Relaxed point defects in HfZr2N4 (Cmcm)

Each is one defect in a periodic cell, named by the atoms that it adds and removes. Nearby atoms may have rearranged, and its site needn't be the most stable one. Unless it was free, the lattice is the bulk crystal's, which may come from another functional.

One interstitial N atom (Hf10N41Zr20, net moment 1 μB), relaxed in r2SCAN with the lattice free:
71
Lattice="7.8359 -5.2424 -0.0473 15.6826 0.0159 -0.0485 -0.0325 0.0461 10.4979" pbc="T T T"
N 0.019 -0.003 0.121
Zr 14.093 -1.516 0.687
Zr 17.282 -1.491 0.672
Zr 7.85 -1.381 0.735
Zr 4.714 -1.489 0.783
Zr 10.987 -1.477 0.791
N 6.291 -2.891 1.246
N 9.447 -2.89 1.211
N 15.698 -2.902 1.213
N 12.569 -2.902 1.27
N 18.844 -2.89 1.254
Hf 7.81 -4.317 2.037
N 1.634 -0.348 2.537
N 14.078 -0.284 2.548
N 4.726 -0.224 2.577
N 7.854 -0.229 2.57
N 10.983 -0.213 2.572
Hf 11.011 -4.112 2.733
Hf 14.13 -4.004 2.691
Hf 17.275 -3.993 2.663
Hf 20.422 -3.981 2.804
N 8.537 -3.234 3.739
N 15.67 -2.772 3.914
N 12.602 -2.758 3.972
N 18.75 -2.757 3.952
N 9.637 -2.618 3.953
N 6.011 -2.73 4.051
Zr 7.817 -1.314 4.415
Zr 14.132 -1.321 4.447
Zr 17.251 -1.301 4.411
Zr 4.699 -1.255 4.525
Zr 11.045 -1.201 4.466
N 10.878 -5.001 4.937
N 20.407 -5.046 5.001
N 14.096 -5.105 5.059
N 17.254 -5.082 5.086
N 15.653 -0.07 5.493
Zr 15.682 -3.849 5.916
Zr 6.245 -3.758 5.971
Zr 12.535 -3.703 5.978
Zr 18.788 -3.722 5.98
Zr 9.383 -3.827 6.071
N 14.106 -2.357 6.486
N 7.85 -2.332 6.48
N 10.97 -2.322 6.538
N 17.244 -2.337 6.475
N 4.664 -2.297 6.587
Hf 15.656 -1.095 7.55
N 9.419 -4.957 7.817
N 12.518 -4.969 7.777
N 15.661 -4.977 7.761
N 18.793 -4.966 7.776
N 21.912 -4.943 7.779
Hf 9.399 -1.171 7.908
Hf 6.256 -1.161 7.95
Hf 12.53 -1.147 8.047
Hf 3.131 -1.198 8.064
N 7.822 -2.419 9.181
N 10.95 -2.428 9.214
N 14.074 -2.427 9.19
N 17.258 -2.435 9.168
N 4.687 -2.439 9.25
Zr 15.664 -3.829 9.587
Zr 6.23 -3.873 9.65
Zr 12.525 -3.94 9.651
Zr 18.79 -3.937 9.665
Zr 9.406 -3.841 9.682
N 12.527 -0.128 10.244
N 3.13 -0.122 10.295
N 6.262 -0.092 10.312
N 9.39 -0.071 10.347
